Relaxed structures from a DFT study of an adlayer of CN on Si-terminated TiSi(210) (axes b < c < a)

They can include metastable forms and reference structures, such as a clean host or a free molecule. Learned potentials proposed many of the starting structures, and made any amorphous part.

A slab (C13N13Si32Ti32), relaxed in rev-vdW-DF2 with the first 36 atoms held:
90
Lattice="10.9641 0 0 -4.5495 8.8918 0 0 0 25" pbc="T T F"
Si -0.157 1.901 6
Si 4.657 3.206 6
Si -2.432 6.347 6
Si 2.382 7.652 6
Ti 2.087 3.151 6.142
Ti 6.984 4.295 6.142
Ti -0.188 7.597 6.142
Ti 4.709 8.741 6.142
Ti 1.447 0.019 6.636
Ti 6.344 1.162 6.636
Ti -0.828 4.465 6.636
Ti 4.069 5.608 6.636
Si 3.774 1.107 6.778
Si 8.588 2.413 6.778
Si 1.499 5.553 6.778
Si 6.313 6.859 6.778
Si 8.401 0.67 8.426
Si 2.251 1.975 8.426
Si 6.126 5.116 8.426
Si -0.024 6.421 8.426
Ti -0.319 1.92 8.568
Ti 4.578 3.064 8.568
Ti -2.594 6.366 8.568
Ti 2.303 7.51 8.568
Ti 7.73 3.234 9.062
Ti 1.663 4.377 9.062
Ti 5.455 7.68 9.062
Ti -0.612 8.823 9.062
Si 6.182 1.181 9.204
Si -0.907 4.322 9.204
Si 3.907 5.627 9.204
Si -3.182 8.768 9.204
Si -0.155 0.744 10.852
Si 3.72 3.885 10.852
Si -2.43 5.19 10.852
Si 1.445 8.331 10.852
Ti 8.295 0.714 10.874
Ti 2.283 1.837 10.853
Ti 5.974 5.154 10.937
Ti -0.065 6.226 10.997
Ti 5.272 1.955 11.493
Ti -0.772 3.16 11.462
Ti 3.009 6.436 11.525
Ti -3.083 7.583 11.52
Si -0.801 8.747 11.595
Si 7.645 3.022 11.712
Si 1.485 4.361 11.723
Si 5.327 7.519 11.678
Si 0.999 2.097 12.837
Si 3.192 8.634 12.994
Si 5.899 3.921 13.076
Si -1.277 6.857 13.143
Ti 3.418 3.933 13.468
Ti 8.519 4.691 13.516
Ti 10.407 0.329 13.606
Ti 2.832 0.785 13.718
Ti 0.845 8.401 13.657
Ti 5.67 6.254 14.038
Si 5.084 1.925 14.195
Si 3.071 6.334 14.25
Si -0.798 2.903 14.317
Ti 0.572 5.421 14.309
N 2.118 2.495 14.395
C 1.491 3.598 14.522
Ti 7.742 1.806 14.582
C 4.496 7.765 14.565
N 8.688 0.078 14.712
N -0.418 7.21 14.716
C 6.737 4.747 14.8
N 7.191 3.647 15.095
Si -3.333 8.014 15.067
C -0.98 8.365 15.235
C -1.345 4.683 15.31
C 6.116 0.331 15.469
C -0.104 1.673 15.591
C 4.46 2.991 15.561
N 0.387 0.588 15.787
C 2.257 6.402 15.898
N 3.861 3.907 15.998
N 5.394 6.425 16.091
N -0.595 4.681 16.243
N 6.526 0.868 16.449
C 8.712 2.026 16.464
C -2.958 7.014 16.566
C -0.854 8.768 16.598
N 1.461 6.264 16.752
C 5.03 6.58 17.217
N 9.205 2.14 17.527
N -2.683 6.351 17.483
N 3.674 0.39 17.646

A slab (C13N13Si32Ti32), relaxed in rev-vdW-DF2 with the first 36 atoms held:
90
Lattice="10.9641 0 0 -4.5495 8.8918 0 0 0 25" pbc="T T F"
Si -0.157 1.901 6
Si 4.657 3.206 6
Si -2.432 6.347 6
Si 2.382 7.652 6
Ti 2.087 3.151 6.142
Ti 6.984 4.295 6.142
Ti -0.188 7.597 6.142
Ti 4.709 8.741 6.142
Ti 1.447 0.019 6.636
Ti 6.344 1.162 6.636
Ti -0.828 4.465 6.636
Ti 4.069 5.608 6.636
Si 3.774 1.107 6.778
Si 8.588 2.413 6.778
Si 1.499 5.553 6.778
Si 6.313 6.859 6.778
Si 8.401 0.67 8.426
Si 2.251 1.975 8.426
Si 6.126 5.116 8.426
Si -0.024 6.421 8.426
Ti -0.319 1.92 8.568
Ti 4.578 3.064 8.568
Ti -2.594 6.366 8.568
Ti 2.303 7.51 8.568
Ti 7.73 3.234 9.062
Ti 1.663 4.377 9.062
Ti 5.455 7.68 9.062
Ti -0.612 8.823 9.062
Si 6.182 1.181 9.204
Si -0.907 4.322 9.204
Si 3.907 5.627 9.204
Si -3.182 8.768 9.204
Si -0.155 0.744 10.852
Si 3.72 3.885 10.852
Si -2.43 5.19 10.852
Si 1.445 8.331 10.852
Ti -0.12 6.289 10.923
Ti 8.253 0.672 11.001
Ti 2.189 1.863 10.982
Ti 5.975 5.138 10.978
Ti 5.314 1.996 11.541
Ti -0.773 3.137 11.467
Ti 3.048 6.439 11.491
Si 1.468 4.486 11.616
Ti -3.012 7.607 11.567
Si 7.664 3.046 11.686
Si 5.388 7.519 11.667
Si -0.793 8.88 11.713
Si 1.154 2.744 13.063
Si -0.985 6.884 13.119
Si 5.943 3.951 13.164
Si 3.717 8.37 13.196
Ti 3.472 3.93 13.321
Ti -0.036 0.533 13.408
Ti -2.365 4.855 13.423
Ti 1.205 8.515 13.466
Ti 5.612 6.298 14.081
Ti 2.838 0.969 14.212
Ti 7.976 1.885 14.243
Ti 0.806 5.292 14.226
Si 5.188 1.98 14.303
Si 3.117 6.294 14.265
Si -3.026 7.502 14.337
Si -0.769 3.025 14.517
N 0.038 7.236 14.52
N 9.194 0.351 14.678
C 6.828 4.835 14.721
N 7.303 3.684 14.759
C 5.163 8.119 14.781
C 2.002 3.768 14.91
N 2.809 2.828 15.073
C -0.561 8.321 15.135
C -1.257 4.943 15.227
C 6.562 0.301 15.258
C 0.318 1.795 15.397
N 1.107 0.901 15.532
C 2.351 6.425 15.935
C 5.181 2.61 16.038
N 5.104 5.933 16.047
N -0.484 5.058 16.138
C -2.963 7.112 16.131
C 8.901 2.4 16.154
N 7.086 0.634 16.272
C -0.457 8.559 16.527
N 1.81 6.384 16.973
N 5.149 2.987 17.142
C 5.07 5.923 17.238
N 9.24 2.604 17.261
N -2.953 6.851 17.268
N -0.516 8.882 17.65

A slab (C13N13Si32Ti32), relaxed in rev-vdW-DF2 with the first 36 atoms held:
90
Lattice="10.9641 0 0 -4.5495 8.8918 0 0 0 25" pbc="T T F"
Si -0.157 1.901 6
Si 4.657 3.206 6
Si -2.432 6.347 6
Si 2.382 7.652 6
Ti 2.087 3.151 6.142
Ti 6.984 4.295 6.142
Ti -0.188 7.597 6.142
Ti 4.709 8.741 6.142
Ti 1.447 0.019 6.636
Ti 6.344 1.162 6.636
Ti -0.828 4.465 6.636
Ti 4.069 5.608 6.636
Si 3.774 1.107 6.778
Si 8.588 2.413 6.778
Si 1.499 5.553 6.778
Si 6.313 6.859 6.778
Si 8.401 0.67 8.426
Si 2.251 1.975 8.426
Si 6.126 5.116 8.426
Si -0.024 6.421 8.426
Ti -0.319 1.92 8.568
Ti 4.578 3.064 8.568
Ti -2.594 6.366 8.568
Ti 2.303 7.51 8.568
Ti 7.73 3.234 9.062
Ti 1.663 4.377 9.062
Ti 5.455 7.68 9.062
Ti -0.612 8.823 9.062
Si 6.182 1.181 9.204
Si -0.907 4.322 9.204
Si 3.907 5.627 9.204
Si -3.182 8.768 9.204
Si -0.155 0.744 10.852
Si 3.72 3.885 10.852
Si -2.43 5.19 10.852
Si 1.445 8.331 10.852
Ti 2.233 1.824 10.908
Ti 5.983 5.17 10.925
Ti 8.253 0.697 10.959
Ti -0.081 6.267 10.971
Ti -3.066 7.585 11.445
Ti -0.79 3.15 11.503
Ti 3.016 6.414 11.504
Ti 5.292 1.957 11.562
Si 7.622 3.062 11.637
Si 1.472 4.376 11.649
Si -0.807 8.793 11.616
Si 5.351 7.515 11.667
Si 1.077 2.359 12.96
Si 5.85 3.982 13.046
Si -1.243 6.876 13.08
Si 3.535 8.328 13.088
Ti 3.404 3.944 13.474
Ti 8.475 4.822 13.476
Ti 1.072 8.384 13.459
Ti 10.731 0.35 13.571
Ti 2.881 0.8 13.933
Ti 0.558 5.278 14.002
Ti 7.752 1.872 14.084
Ti 5.579 6.382 14.098
Si 5.088 1.935 14.257
Si 2.952 6.245 14.346
Si -0.899 2.948 14.35
N 2.141 2.57 14.493
C 8.816 0.321 14.7
C 1.578 3.681 14.671
N 7.111 3.674 14.697
C 6.634 4.82 14.659
N 0.026 7.093 14.714
Si -3.085 7.551 14.697
C -0.749 8.092 14.656
N 4.821 8.114 14.802
C -1.354 4.783 15.27
C 6.403 0.899 15.431
C 4.563 3.177 15.527
C -0.101 1.793 15.578
N 0.362 0.768 15.943
N 3.89 4.072 15.9
C 3.266 0.925 16.026
N 2.564 6.627 15.984
C 8.401 2.174 16.122
N -0.506 4.859 16.111
N 5.628 6.206 16.133
N 5.921 0.156 16.218
N -2.642 7.151 16.322
N 3.309 1.011 17.196
C 2.361 6.575 17.16
N 8.569 2.391 17.263
C 5.577 6.126 17.323
C -2.296 6.973 17.447
